Relaxed structures: P4/nmm LaSF(001) on F-43m InP(100)

2 cells of LaSF(001) on 2 of InP(100), with [1-10] along [001]; the film is strained by +3.1% and +3.1% in the plane and −3.4% along its normal. The learned potential PET-MAD placed the film on the substrate, for up to three pairs of terminations. DFT then relaxed up to 6 Å on each side of the interface, with the rest of the substrate held and the rest of the film rigid, and the same atoms of each slab alone.

The interface (12 F, 16 In, 12 La, 16 P and 12 S atoms), relaxed in r2SCAN+rVV10:
68
Lattice="4.162 4.162 0 -4.162 4.162 0 0 0 56" pbc="T T F"
In -0.001 0.005 7.252
P 0.001 2.387 7.459
P 0.001 5.946 7.457
In -2.08 6.242 9.012
In 2.078 6.242 9.013
P -2.088 4.161 10.5
P 2.088 4.16 10.501
In 0 0 11.964
In 0 4.162 11.964
P 0 2.081 13.435
P 0 6.243 13.435
In -2.081 2.081 14.907
In 2.081 2.081 14.907
P -2.081 4.162 16.378
P 2.081 4.162 16.378
In 0 0 17.85
In 0 4.162 17.85
P 0 2.081 19.322
P 0 6.243 19.322
In -2.081 2.081 20.793
In 2.081 2.081 20.793
P -2.081 4.162 22.265
P 2.081 4.162 22.265
In 0 0 23.736
In 0 4.162 23.736
P 0 2.096 25.208
P 0 6.228 25.207
In -2.081 2.081 26.696
In 2.081 2.081 26.696
P -2.399 4.162 28.197
P 2.4 4.162 28.197
In 0 4.162 28.591
S 0 2.223 30.559
S 0 6.102 30.559
La -2.11 4.163 31.355
La 2.11 4.163 31.356
F 0.001 0.001 32.833
F -2.081 2.082 32.888
F 2.081 2.082 32.888
F 0.001 4.163 32.95
La 0.001 2.098 34.424
La 0.001 6.228 34.424
S -2.08 4.163 35.199
S 2.082 4.163 35.199
S 0.001 2.082 37.295
S 0.001 6.244 37.295
La -2.079 4.164 38.064
La 2.082 4.164 38.064
F 0.001 0 39.596
F -2.08 2.083 39.599
F 2.082 2.083 39.599
F 0.001 4.162 39.596
La 0.002 2.083 41.129
La 0.002 6.245 41.129
S -2.08 4.163 41.9
S 2.082 4.163 41.9
S 0.001 2.082 43.995
S 0.001 6.244 43.995
La -2.079 4.162 44.764
La 2.083 4.162 44.764
F -2.079 2.081 46.31
F -4.16 4.159 46.309
F 0.003 4.159 46.309
F -2.08 6.243 46.31
La 0 2.081 47.86
La 0 6.243 47.86
S -2.085 4.169 48.704
S 2.077 4.169 48.704

The strained slab of P4/nmm LaSF(001) alone (12 F, 12 La and 12 S atoms), relaxed in r2SCAN+rVV10:
36
Lattice="4.162 4.162 0 -4.162 4.162 0 0 0 32" pbc="T T F"
S 0.001 2.087 6.927
S 0.001 6.249 6.927
La -2.079 4.167 7.769
La 2.084 4.167 7.769
F 0.002 0.005 9.3
F -2.079 2.086 9.3
F 2.083 2.086 9.3
F 0.002 4.167 9.3
La 0.002 2.087 10.82
La 0.002 6.249 10.82
S -2.079 4.168 11.6
S 2.083 4.168 11.6
S 0.002 2.087 13.696
S 0.002 6.249 13.696
La -2.079 4.169 14.465
La 2.083 4.169 14.465
F 0.002 0.005 15.996
F -2.079 2.088 15.999
F 2.083 2.088 15.999
F 0.002 4.167 15.996
La 0.003 2.087 17.53
La 0.003 6.249 17.53
S -2.079 4.168 18.3
S 2.083 4.168 18.3
S 0.002 2.087 20.396
S 0.002 6.249 20.396
La -2.078 4.167 21.165
La 2.084 4.167 21.165
F -2.079 2.086 22.711
F 2.083 2.086 22.711
F -4.159 4.164 22.709
F 0.004 4.164 22.709
La 0.001 2.085 24.261
La 0.001 6.247 24.261
S -2.084 4.174 25.105
S 2.078 4.174 25.105

The interface (12 F, 16 In, 12 La, 16 P and 12 S atoms), relaxed in r2SCAN+rVV10:
68
Lattice="4.162 4.162 0 -4.162 4.162 0 0 0 57.6" pbc="T T F"
P 0.004 6.188 7.118
In -1.606 6.25 8.941
In 1.603 6.253 8.951
P 2.081 4.167 10.349
P -2.086 4.17 10.352
In -0.003 0.025 11.847
In -0.002 4.137 11.843
P 0 2.081 13.312
P 0 6.243 13.312
In -2.081 2.081 14.783
In 2.081 2.081 14.783
P -2.081 4.162 16.255
P 2.081 4.162 16.255
In 0 0 17.726
In 0 4.162 17.726
P 0 2.081 19.198
P 0 6.243 19.198
In -2.081 2.081 20.669
In 2.081 2.081 20.669
P -2.081 4.162 22.141
P 2.081 4.162 22.141
In 0 0 23.612
In 0 4.162 23.612
P 0 2.081 25.084
P 0 6.243 25.084
In -2.043 2.073 26.564
In 2.042 2.073 26.563
P -1.961 4.166 28.045
P 1.959 4.165 28.044
In -0.001 7.916 29.225
In -0.001 5.066 29.523
P -0.012 1.358 31.101
S -0.013 4.413 32.119
S -0.014 8.152 32.605
La -2.027 2.04 33.14
La 1.999 2.04 33.142
F -0.014 2.146 34.631
F -1.999 4.17 34.676
F 1.971 4.171 34.676
F -0.014 6.254 34.705
La -0.014 4.197 36.249
La 4.148 4.155 36.218
S 2.067 2.094 36.993
S 2.067 6.256 36.993
S -0.014 0.013 39.089
S -0.014 4.175 39.089
La -2.095 2.095 39.858
La 2.067 2.095 39.858
F -0.014 2.093 41.39
F -2.095 4.176 41.393
F 2.067 4.176 41.393
F -0.014 6.255 41.39
La -0.013 0.013 42.923
La -0.013 4.175 42.923
S 2.067 2.094 43.694
S 2.067 6.256 43.694
S -0.014 0.013 45.79
S -0.014 4.175 45.79
La 2.068 2.093 46.558
La 2.068 6.255 46.558
F -0.012 2.09 48.103
F -2.095 4.174 48.104
F 2.067 4.174 48.104
F -0.012 6.252 48.103
La -0.015 4.173 49.654
La 4.147 4.173 49.654
S -2.1 2.1 50.498
S 2.062 2.1 50.498
